Relaxed structures from a DFT study of GeCl4 adsorbed on bare Ru(0001)

They can include metastable forms and reference structures, such as a clean host or a free molecule. Learned potentials proposed many of the starting structures, and made any amorphous part.

A slab (Cl4GeRu64), relaxed in r2SCAN+rVV10 with the first 32 atoms held:
69
Lattice="10.788 0 0 -5.394 9.3427 0 0 0 27" pbc="T T F"
Ru 0 1.557 5
Ru 2.697 1.557 5
Ru 5.394 1.557 5
Ru 8.091 1.557 5
Ru -1.349 3.893 5
Ru 1.349 3.893 5
Ru 4.045 3.893 5
Ru 6.743 3.893 5
Ru -2.697 6.229 5
Ru 0 6.229 5
Ru 2.697 6.229 5
Ru 5.394 6.229 5
Ru -4.045 8.564 5
Ru -1.349 8.564 5
Ru 1.349 8.564 5
Ru 4.045 8.564 5
Ru 1.349 0.779 7.126
Ru 4.045 0.779 7.126
Ru 6.743 0.779 7.126
Ru 9.44 0.779 7.126
Ru 0 3.114 7.126
Ru 2.697 3.114 7.126
Ru 5.394 3.114 7.126
Ru 8.091 3.114 7.126
Ru -1.349 5.45 7.126
Ru 1.349 5.45 7.126
Ru 4.045 5.45 7.126
Ru 6.743 5.45 7.126
Ru -2.697 7.786 7.126
Ru 0 7.786 7.126
Ru 2.697 7.786 7.126
Ru 5.394 7.786 7.126
Ru 8.098 1.558 9.246
Ru 1.358 3.887 9.248
Ru 4.054 3.889 9.247
Ru 6.751 3.89 9.248
Ru 0.007 6.214 9.23
Ru 5.4 6.223 9.248
Ru -4.04 8.557 9.248
Ru -1.35 8.567 9.231
Ru 1.364 8.564 9.23
Ru 5.402 1.549 9.255
Ru 0.008 1.553 9.271
Ru 2.706 1.553 9.259
Ru -1.342 3.889 9.258
Ru -2.688 6.225 9.255
Ru 2.7 6.228 9.255
Ru 4.053 8.557 9.258
Ru 1.335 0.785 11.296
Ru 4.039 0.81 11.291
Ru 6.752 0.782 11.318
Ru 9.463 0.785 11.295
Ru 0.003 3.089 11.297
Ru 2.711 3.086 11.289
Ru 5.378 3.131 11.296
Ru 8.113 3.136 11.291
Ru -1.368 5.423 11.289
Ru 1.354 5.443 11.319
Ru 6.735 5.419 11.296
Ru 4.073 5.456 11.294
Ru -2.697 7.782 11.32
Ru 0.003 7.782 11.293
Ru 2.734 7.78 11.289
Ru 5.37 7.787 11.29
Cl 6.761 0.739 13.705
Cl 1.303 5.461 13.707
Cl -2.649 7.796 13.712
Ge -0.004 7.786 13.682
Cl 0.006 7.79 15.818

A slab (Cl4GeRu64), relaxed in r2SCAN+rVV10 with the first 32 atoms held:
69
Lattice="10.788 0 0 -5.394 9.3427 0 0 0 27" pbc="T T F"
Ru 0 1.557 5
Ru 2.697 1.557 5
Ru 5.394 1.557 5
Ru 8.091 1.557 5
Ru -1.349 3.893 5
Ru 1.349 3.893 5
Ru 4.045 3.893 5
Ru 6.743 3.893 5
Ru -2.697 6.229 5
Ru 0 6.229 5
Ru 2.697 6.229 5
Ru 5.394 6.229 5
Ru -4.045 8.564 5
Ru -1.349 8.564 5
Ru 1.349 8.564 5
Ru 4.045 8.564 5
Ru 1.349 0.779 7.126
Ru 4.045 0.779 7.126
Ru 6.743 0.779 7.126
Ru 9.44 0.779 7.126
Ru 0 3.114 7.126
Ru 2.697 3.114 7.126
Ru 5.394 3.114 7.126
Ru 8.091 3.114 7.126
Ru -1.349 5.45 7.126
Ru 1.349 5.45 7.126
Ru 4.045 5.45 7.126
Ru 6.743 5.45 7.126
Ru -2.697 7.786 7.126
Ru 0 7.786 7.126
Ru 2.697 7.786 7.126
Ru 5.394 7.786 7.126
Ru 2.701 1.556 9.224
Ru -1.351 3.896 9.234
Ru 1.372 3.907 9.232
Ru 6.746 3.885 9.245
Ru -2.686 6.225 9.243
Ru 2.7 6.223 9.25
Ru 5.395 6.224 9.245
Ru -1.337 8.558 9.248
Ru 4.048 8.554 9.208
Ru -0.006 1.536 9.259
Ru 5.407 1.553 9.252
Ru 8.11 1.557 9.289
Ru 4.054 3.89 9.252
Ru 0.013 6.227 9.25
Ru -4.043 8.561 9.256
Ru 1.353 8.561 9.252
Ru 1.386 0.788 11.308
Ru 4.051 0.779 11.312
Ru 6.715 0.77 11.293
Ru 2.704 3.112 11.311
Ru 5.4 3.1 11.28
Ru 0.041 3.166 11.273
Ru 4.032 5.417 11.274
Ru 6.745 5.449 11.28
Ru -1.355 5.481 11.309
Ru 1.354 5.468 11.286
Ru -2.686 7.782 11.269
Ru 0.007 7.787 11.281
Ru 2.671 7.759 11.315
Ru 5.397 7.773 11.289
Ru 9.399 0.714 11.442
Ru 8.063 3.119 11.373
Ge -0.953 2.329 13.205
Cl 4.053 8.333 13.236
Cl 2.756 1.527 13.25
Cl 7.963 4.882 13.275
Cl 9.582 2.084 15.32

A slab (Cl4GeRu64), relaxed in r2SCAN+rVV10 with the first 32 atoms held:
69
Lattice="10.788 0 0 -5.394 9.3427 0 0 0 27" pbc="T T F"
Ru 0 1.557 5
Ru 2.697 1.557 5
Ru 5.394 1.557 5
Ru 8.091 1.557 5
Ru -1.349 3.893 5
Ru 1.349 3.893 5
Ru 4.045 3.893 5
Ru 6.743 3.893 5
Ru -2.697 6.229 5
Ru 0 6.229 5
Ru 2.697 6.229 5
Ru 5.394 6.229 5
Ru -4.045 8.564 5
Ru -1.349 8.564 5
Ru 1.349 8.564 5
Ru 4.045 8.564 5
Ru 1.349 0.779 7.126
Ru 4.045 0.779 7.126
Ru 6.743 0.779 7.126
Ru 9.44 0.779 7.126
Ru 0 3.114 7.126
Ru 2.697 3.114 7.126
Ru 5.394 3.114 7.126
Ru 8.091 3.114 7.126
Ru -1.349 5.45 7.126
Ru 1.349 5.45 7.126
Ru 4.045 5.45 7.126
Ru 6.743 5.45 7.126
Ru -2.697 7.786 7.126
Ru 0 7.786 7.126
Ru 2.697 7.786 7.126
Ru 5.394 7.786 7.126
Ru 8.091 1.543 9.233
Ru 1.359 3.881 9.235
Ru -2.697 6.23 9.219
Ru 0.016 6.219 9.237
Ru 2.698 6.221 9.24
Ru 5.398 6.22 9.248
Ru -4.031 8.563 9.249
Ru -1.358 8.574 9.228
Ru 4.062 8.568 9.243
Ru 0.008 1.548 9.258
Ru 5.409 1.536 9.269
Ru 2.704 1.561 9.26
Ru -1.341 3.891 9.251
Ru 4.052 3.88 9.255
Ru 6.739 3.892 9.252
Ru 1.353 8.573 9.257
Ru 1.364 0.744 11.281
Ru 4.039 0.783 11.291
Ru 9.454 0.771 11.312
Ru 0.034 3.121 11.288
Ru 2.71 3.114 11.325
Ru 5.373 3.105 11.286
Ru 8.093 3.092 11.272
Ru 1.363 5.432 11.315
Ru 6.734 5.45 11.308
Ru -1.374 5.473 11.282
Ru 4.076 5.463 11.281
Ru 2.779 7.742 11.31
Ru -2.696 7.78 11.318
Ru -0.049 7.777 11.274
Ru 5.381 7.789 11.28
Ru 6.759 0.803 11.425
Cl 1.335 3.849 13.247
Cl -2.708 6.181 13.233
Ge 1.308 8.091 13.171
Cl 8.181 1.727 13.253
Cl 1.346 8.323 15.307

A slab (Cl4GeRu64), relaxed in rev-vdW-DF2 with the first 32 atoms held:
69
Lattice="10.8452 0 0 -5.4226 9.3922 0 0 0 27.1431" pbc="T T F"
Ru 0 1.565 5.026
Ru 2.711 1.565 5.026
Ru 5.423 1.565 5.026
Ru 8.134 1.565 5.026
Ru -1.356 3.914 5.026
Ru 1.356 3.914 5.026
Ru 4.066 3.914 5.026
Ru 6.779 3.914 5.026
Ru -2.711 6.262 5.026
Ru 0 6.262 5.026
Ru 2.711 6.262 5.026
Ru 5.423 6.262 5.026
Ru -4.066 8.609 5.026
Ru -1.356 8.609 5.026
Ru 1.356 8.609 5.026
Ru 4.066 8.609 5.026
Ru 1.356 0.783 7.164
Ru 4.066 0.783 7.164
Ru 6.779 0.783 7.164
Ru 9.49 0.783 7.164
Ru 0 3.131 7.164
Ru 2.711 3.131 7.164
Ru 5.423 3.131 7.164
Ru 8.134 3.131 7.164
Ru -1.356 5.479 7.164
Ru 1.356 5.479 7.164
Ru 4.066 5.479 7.164
Ru 6.779 5.479 7.164
Ru -2.711 7.827 7.164
Ru 0 7.827 7.164
Ru 2.711 7.827 7.164
Ru 5.423 7.827 7.164
Ru 0.005 1.567 9.298
Ru 2.724 1.569 9.303
Ru 5.422 1.559 9.3
Ru 8.137 1.558 9.298
Ru -1.351 3.904 9.289
Ru 1.356 3.901 9.302
Ru 4.068 3.917 9.309
Ru 6.787 3.915 9.286
Ru 5.429 6.249 9.3
Ru -2.709 6.256 9.305
Ru 0.002 6.261 9.293
Ru 2.72 6.258 9.279
Ru -4.06 8.606 9.275
Ru -1.343 8.608 9.284
Ru 1.368 8.611 9.312
Ru 4.055 8.612 9.299
Ru 2.702 3.104 11.345
Ru -0.02 7.842 11.341
Ru 5.431 7.845 11.339
Ru 1.361 0.779 11.371
Ru 4.048 0.765 11.352
Ru 6.761 0.79 11.362
Ru 9.523 0.783 11.356
Ru 5.432 3.122 11.369
Ru 8.134 3.118 11.361
Ru 0.009 3.161 11.351
Ru -1.304 5.436 11.378
Ru 1.358 5.469 11.376
Ru 4.06 5.479 11.377
Ru 6.758 5.475 11.38
Ru 2.699 7.796 11.362
Ru -2.683 7.882 11.371
Ge -2.66 6.289 13.241
Cl 10.812 0.019 13.293
Cl 6.769 2.32 13.293
Cl 2.71 6.271 13.304
Cl -2.653 6.307 15.421

A slab (Cl4GeRu64), relaxed in vdW-DF2 with the first 32 atoms held:
69
Lattice="11.1785 0 0 -5.5893 9.6809 0 0 0 27.9774" pbc="T T F"
Ru 0 1.613 5.181
Ru 2.795 1.613 5.181
Ru 5.589 1.613 5.181
Ru 8.384 1.613 5.181
Ru -1.398 4.034 5.181
Ru 1.398 4.034 5.181
Ru 4.191 4.034 5.181
Ru 6.987 4.034 5.181
Ru -2.795 6.455 5.181
Ru 0 6.455 5.181
Ru 2.795 6.455 5.181
Ru 5.589 6.455 5.181
Ru -4.191 8.874 5.181
Ru -1.398 8.874 5.181
Ru 1.398 8.874 5.181
Ru 4.191 8.874 5.181
Ru 1.398 0.807 7.384
Ru 4.191 0.807 7.384
Ru 6.987 0.807 7.384
Ru 9.782 0.807 7.384
Ru 0 3.227 7.384
Ru 2.795 3.227 7.384
Ru 5.589 3.227 7.384
Ru 8.384 3.227 7.384
Ru -1.398 5.647 7.384
Ru 1.398 5.647 7.384
Ru 4.191 5.647 7.384
Ru 6.987 5.647 7.384
Ru -2.795 8.068 7.384
Ru 0 8.068 7.384
Ru 2.795 8.068 7.384
Ru 5.589 8.068 7.384
Ru 0.005 1.616 9.582
Ru 2.806 1.615 9.591
Ru 5.589 1.607 9.585
Ru 8.388 1.604 9.586
Ru -1.395 4.025 9.577
Ru 1.396 4.023 9.589
Ru 4.196 4.038 9.601
Ru 6.995 4.037 9.571
Ru -2.792 6.449 9.598
Ru 5.596 6.44 9.589
Ru 0.001 6.451 9.578
Ru 2.804 6.45 9.563
Ru -4.183 8.871 9.56
Ru -1.386 8.871 9.566
Ru 1.411 8.878 9.599
Ru 4.176 8.879 9.585
Ru 1.41 0.805 11.716
Ru 4.17 0.784 11.694
Ru 6.966 0.81 11.707
Ru 9.816 0.81 11.699
Ru 2.785 3.197 11.688
Ru 5.595 3.222 11.713
Ru 8.39 3.211 11.701
Ru 0.009 3.263 11.695
Ru -1.335 5.6 11.737
Ru 1.394 5.636 11.72
Ru 4.19 5.646 11.723
Ru 6.958 5.64 11.733
Ru 2.78 8.035 11.703
Ru -2.764 8.133 11.727
Ru -0.018 8.089 11.68
Ru 5.596 8.085 11.674
Ge -2.747 6.48 13.637
Cl 11.129 0.028 13.746
Cl 6.979 2.374 13.748
Cl 2.799 6.465 13.76
Cl -2.728 6.518 15.875
